Relaxed structures: P63/mmc Pr(0001) on Im-3m W(100)

5 cells of Pr(0001) on 6 of W(100), with [1-100] along [001]; the film is strained by +1.7% and −2.1% in the plane and +0.1% along its normal. The learned potential PET-MAD placed the film on the substrate, for up to three pairs of terminations. DFT then relaxed up to 6 Å on each side of the interface, with the rest of the substrate held and the rest of the film rigid, and the same atoms of each slab alone.

The interface (Pr20W48), relaxed in r2SCAN+rVV10:
68
Lattice="-6.3177 0 0 -3.1589 -9.4765 0 0 0 35.84" pbc="T T F"
W -7.891 -7.898 6.989
W -4.732 -7.898 6.989
W -7.891 -4.739 6.989
W -4.732 -4.739 6.989
W -4.732 -1.58 6.989
W -1.573 -1.58 6.989
W -6.315 -6.317 8.384
W -3.156 -6.317 8.384
W -6.315 -3.158 8.384
W -3.156 -3.158 8.384
W -6.315 0.001 8.384
W -3.156 0.001 8.384
W -7.897 -7.897 10.035
W -4.738 -7.897 10.035
W -4.738 -4.738 10.035
W -1.579 -4.738 10.035
W -4.738 -1.579 10.035
W -1.579 -1.579 10.035
W -6.318 -6.318 11.578
W -3.159 -6.318 11.578
W -6.318 -3.159 11.578
W -3.159 -3.159 11.578
W -3.159 0 11.578
W 0 0 11.578
W -7.898 -7.897 13.174
W -4.74 -7.897 13.171
W -4.738 -4.735 13.178
W -1.579 -4.736 13.178
W -4.739 -1.582 13.178
W -1.581 -1.583 13.178
W -6.322 -6.316 14.72
W -3.158 -6.316 14.723
W -6.32 -3.158 14.733
W -3.16 -3.159 14.737
W -3.164 -0.002 14.723
W 0 -0.002 14.721
W -7.899 -7.898 16.314
W -4.742 -7.898 16.337
W -4.74 -1.575 16.349
W -4.739 -4.727 16.357
W -1.585 -4.744 16.351
W -1.585 -1.592 16.359
W -6.325 -9.468 17.805
W -3.176 -9.463 17.787
W -6.311 -6.322 17.784
W -3.168 -6.335 17.804
W -6.32 -3.159 17.833
W -3.168 -3.16 17.864
Pr -4.769 -7.891 19.999
Pr -4.782 -4.501 20.033
Pr -1.587 -1.785 20.026
Pr -7.893 -5.479 20.1
Pr -4.789 -0.796 20.118
Pr -6.296 -8.867 23.237
Pr -3.118 -6.959 23.215
Pr -3.124 -3.184 23.158
Pr -6.279 -5.033 23.31
Pr -6.285 -1.262 23.299
Pr -4.046 -8.927 26.296
Pr -7.205 -7.032 26.296
Pr -4.046 -5.137 26.296
Pr -7.205 -3.241 26.296
Pr -4.046 -1.346 26.296
Pr -6.122 -8.923 29.08
Pr -2.963 -7.027 29.08
Pr -6.122 -5.132 29.08
Pr -2.963 -3.237 29.08
Pr -6.122 -1.342 29.08

The strained slab of P63/mmc Pr(0001) alone (Pr20), relaxed in r2SCAN+rVV10:
20
Lattice="-6.3177 0 0 -3.1589 -9.4765 0 0 0 22.4" pbc="T T F"
Pr -7.314 -6.976 6.648
Pr -4.178 -1.294 6.64
Pr -4.149 -8.886 6.68
Pr -4.179 -5.101 6.66
Pr -7.324 -3.2 6.669
Pr -6.316 -8.879 9.518
Pr -3.135 -6.979 9.526
Pr -6.3 -5.109 9.538
Pr -3.152 -3.181 9.501
Pr -6.293 -1.312 9.533
Pr -3.922 -8.869 12.736
Pr -7.081 -6.974 12.736
Pr -3.922 -5.079 12.736
Pr -7.081 -3.183 12.736
Pr -3.922 -1.288 12.736
Pr -5.998 -8.865 15.519
Pr -2.839 -6.97 15.519
Pr -5.998 -5.074 15.519
Pr -2.839 -3.179 15.519
Pr -5.998 -1.284 15.519
